Relaxed structures: Fm-3m BaF2(111) on P63/m Si3N4(10-10)

4 cells of BaF2(111) on 3 of Si3N4(10-10), with [1-21] along [1-210]; the film is strained by +0.8% and +0.0% in the plane and −0.2% along its normal. The learned potential PET-MAD placed the film on the substrate, for up to three pairs of terminations. DFT then relaxed up to 6 Å on each side of the interface, with the rest of the substrate held and the rest of the film rigid, and the same atoms of each slab alone.

The interface (24 Ba, 48 F, 72 N and 54 Si atoms), relaxed in r2SCAN+rVV10:
198
Lattice="0 7.5971 0 -8.7082 0 0 0 0 53.76" pbc="T T F"
N -6.529 3.792 7.354
N -3.626 3.792 7.354
N -0.723 3.792 7.354
N -6.533 6.566 7.472
N -3.63 6.566 7.472
N -0.727 6.566 7.472
Si -7.984 7.366 7.534
Si -5.082 7.366 7.534
Si -2.179 7.366 7.534
N -7.983 1.39 7.656
N -5.08 1.39 7.656
N -2.178 1.39 7.656
Si -6.531 2.332 8.06
Si -3.629 2.332 8.06
Si -0.726 2.332 8.06
Si -6.53 5.009 8.428
Si -3.628 5.009 8.428
Si -0.725 5.009 8.428
N -7.982 5.274 9.383
N -5.079 5.274 9.383
N -2.177 5.274 9.383
N -6.531 2.349 9.817
N -3.628 2.349 9.817
N -0.725 2.349 9.817
Si -7.982 2.409 10.759
Si -5.079 2.409 10.759
Si -2.177 2.409 10.759
Si -7.984 5.399 11.12
Si -5.081 5.399 11.12
Si -2.179 5.399 11.12
N -6.533 6.233 11.562
N -3.63 6.233 11.562
N -0.728 6.233 11.562
N -7.983 1.015 11.778
N -5.08 1.015 11.778
N -2.177 1.015 11.778
N -7.983 3.803 11.784
N -5.08 3.803 11.784
N -2.177 3.803 11.784
Si -6.531 0.215 12.271
Si -3.628 0.215 12.271
Si -0.726 0.215 12.271
Si -7.982 3.583 13.506
Si -5.08 3.583 13.506
Si -2.177 3.583 13.506
N -6.531 0 13.985
N -3.628 0 13.985
N -0.726 0 13.985
N -6.531 2.776 14.006
N -3.628 2.776 14.006
N -0.726 2.776 14.006
N -7.982 5.169 14.207
N -5.08 5.169 14.207
N -2.177 5.169 14.207
Si -6.531 6.005 14.656
Si -3.628 6.005 14.656
Si -0.726 6.005 14.656
Si -6.531 1.377 15.029
Si -3.628 1.377 15.029
Si -0.726 1.377 15.029
N -7.982 1.406 15.977
N -5.08 1.406 15.977
N -2.177 1.406 15.977
N -6.531 6.191 16.379
N -3.628 6.191 16.379
N -0.726 6.191 16.379
Si -7.982 6.22 17.328
Si -5.08 6.22 17.328
Si -2.177 6.22 17.328
Si -7.982 1.592 17.7
Si -5.08 1.592 17.7
Si -2.177 1.592 17.7
N -6.531 2.428 18.15
N -3.628 2.428 18.15
N -0.726 2.428 18.15
N -7.982 0 18.371
N -5.08 0 18.371
N -2.177 0 18.371
N -7.982 4.821 18.351
N -5.08 4.821 18.351
N -2.177 4.821 18.351
Si -6.531 4.014 18.85
Si -3.628 4.014 18.85
Si -0.726 4.014 18.85
Si -7.982 7.382 20.086
Si -5.08 7.382 20.086
Si -2.177 7.382 20.086
N -6.531 6.567 20.548
N -3.628 6.574 20.549
N -0.725 6.567 20.548
N -6.534 3.778 20.557
N -3.628 3.758 20.585
N -0.723 3.779 20.557
N -7.982 1.351 20.844
N -5.088 1.346 20.854
N -2.169 1.346 20.854
Si -6.544 2.212 21.3
Si -3.628 2.168 21.277
Si -0.713 2.212 21.299
Si -6.544 5.174 21.572
Si -3.628 5.181 21.561
Si -0.713 5.174 21.572
N -7.982 5.24 22.516
N -5.081 5.223 22.476
N -2.176 5.223 22.476
N -6.558 2.476 23.015
N -0.698 2.476 23.015
N -3.628 2.18 23.096
Si -7.982 2.636 24.044
Si -5.162 2.723 24.029
Si -2.094 2.724 24.03
Si -5.07 5.474 24.194
Si -2.186 5.474 24.195
Si -3.628 0.606 24.302
Si -7.982 5.395 24.262
N -3.628 6.506 24.416
N -6.532 6.353 24.595
N -0.725 6.353 24.595
N -5.094 1.205 24.935
N -2.162 1.205 24.935
N -5.038 4.035 24.995
N -2.218 4.036 24.995
N -7.982 1.138 25.102
N -7.982 3.94 25.063
Si -6.491 0.293 25.251
Si -0.765 0.293 25.251
F -6.228 0.004 26.863
F -1.029 0.004 26.863
Ba -3.628 1.351 27.804
Ba -5.853 4.909 27.799
Ba -1.403 4.909 27.799
F -3.628 3.834 28.052
Ba -7.982 1.468 28.25
F -3.628 6.504 28.473
F -5.726 2.338 28.71
F -1.529 2.339 28.71
F -7.982 6.548 28.673
F -7.982 3.897 28.845
F -3.627 1.242 30.447
F -5.737 5.065 30.431
F -1.518 5.065 30.431
F -7.981 1.224 30.727
Ba -7.981 6.234 31.328
Ba -3.627 6.335 31.317
Ba -5.78 2.546 31.398
Ba -1.475 2.546 31.398
F -7.981 3.785 32.244
F -3.627 3.785 32.244
F -5.804 7.583 32.244
F -1.45 7.583 32.244
F -5.804 2.511 34.025
F -1.45 2.511 34.025
F -7.981 6.31 34.025
F -3.627 6.31 34.025
Ba -7.981 3.781 34.907
Ba -3.627 3.781 34.907
Ba -5.804 7.58 34.907
Ba -1.45 7.58 34.907
F -7.981 1.252 35.789
F -3.627 1.252 35.789
F -5.804 5.051 35.789
F -1.45 5.051 35.789
F -7.981 3.778 37.571
F -3.627 3.778 37.571
F -5.804 7.576 37.571
F -1.45 7.576 37.571
Ba -7.981 1.249 38.453
Ba -3.627 1.249 38.453
Ba -5.804 5.047 38.453
Ba -1.45 5.047 38.453
F -5.804 2.519 39.334
F -1.45 2.519 39.334
F -7.981 6.317 39.334
F -3.627 6.317 39.334
F -7.981 1.245 41.116
F -3.627 1.245 41.116
F -5.804 5.044 41.116
F -1.45 5.044 41.116
Ba -5.809 2.517 42.009
Ba -1.455 2.517 42.009
Ba -7.986 6.315 42.009
Ba -3.632 6.315 42.009
F -7.98 3.784 42.91
F -3.626 3.784 42.91
F -5.803 7.583 42.91
F -1.449 7.583 42.91
F -5.805 2.517 44.651
F -1.451 2.517 44.651
F -7.982 6.315 44.651
F -3.628 6.315 44.651
Ba -7.984 3.788 45.55
Ba -3.63 3.788 45.55
Ba -5.807 7.587 45.55
Ba -1.453 7.587 45.55
F -7.981 1.254 46.363
F -3.627 1.254 46.363
F -5.804 5.053 46.363
F -1.449 5.053 46.363

The strained slab of Fm-3m BaF2(111) alone (24 Ba and 48 F atoms), relaxed in r2SCAN+rVV10:
72
Lattice="0 7.5971 0 -8.7082 0 0 0 0 33.6" pbc="T T F"
F -7.98 3.731 7.12
F -3.627 3.73 7.121
F -5.804 7.529 7.12
F -1.449 7.529 7.118
Ba -7.986 1.198 7.932
Ba -3.632 1.197 7.933
Ba -5.807 4.997 7.933
Ba -1.453 4.997 7.931
F -5.805 2.468 8.83
F -1.45 2.468 8.83
F -7.982 6.268 8.83
F -3.626 6.269 8.83
F -7.979 1.202 10.57
F -3.627 1.202 10.569
F -5.802 5 10.569
F -1.448 5 10.569
Ba -5.804 2.47 11.471
Ba -1.449 2.469 11.471
Ba -7.98 6.268 11.47
Ba -3.627 6.267 11.471
F -7.98 3.741 12.363
F -3.626 3.741 12.363
F -5.803 7.54 12.363
F -1.448 7.54 12.363
F -5.803 2.468 14.144
F -1.449 2.468 14.144
F -7.98 6.267 14.144
F -3.626 6.267 14.144
Ba -7.98 3.738 15.026
Ba -3.626 3.738 15.026
Ba -5.803 7.536 15.026
Ba -1.448 7.536 15.026
F -7.98 1.209 15.908
F -3.626 1.209 15.908
F -5.803 5.008 15.908
F -1.448 5.008 15.908
F -7.98 3.734 17.69
F -3.626 3.734 17.69
F -5.803 7.533 17.69
F -1.449 7.533 17.69
Ba -7.98 1.205 18.571
Ba -3.626 1.205 18.571
Ba -5.803 5.004 18.571
Ba -1.448 5.004 18.571
F -5.803 2.475 19.453
F -1.448 2.475 19.453
F -7.98 6.274 19.453
F -3.626 6.274 19.453
F -7.98 1.202 21.235
F -3.626 1.202 21.235
F -5.803 5 21.235
F -1.449 5 21.235
Ba -5.807 2.473 22.128
Ba -1.453 2.473 22.128
Ba -7.984 6.271 22.128
Ba -3.63 6.271 22.128
F -7.979 3.741 23.029
F -3.625 3.741 23.029
F -5.802 7.54 23.029
F -1.448 7.54 23.029
F -5.803 2.473 24.77
F -1.449 2.473 24.77
F -7.98 6.272 24.77
F -3.626 6.272 24.77
Ba -7.982 3.745 25.669
Ba -3.628 3.745 25.669
Ba -5.806 7.543 25.669
Ba -1.451 7.543 25.669
F -7.979 1.211 26.482
F -3.625 1.211 26.482
F -5.802 5.009 26.482
F -1.448 5.009 26.482
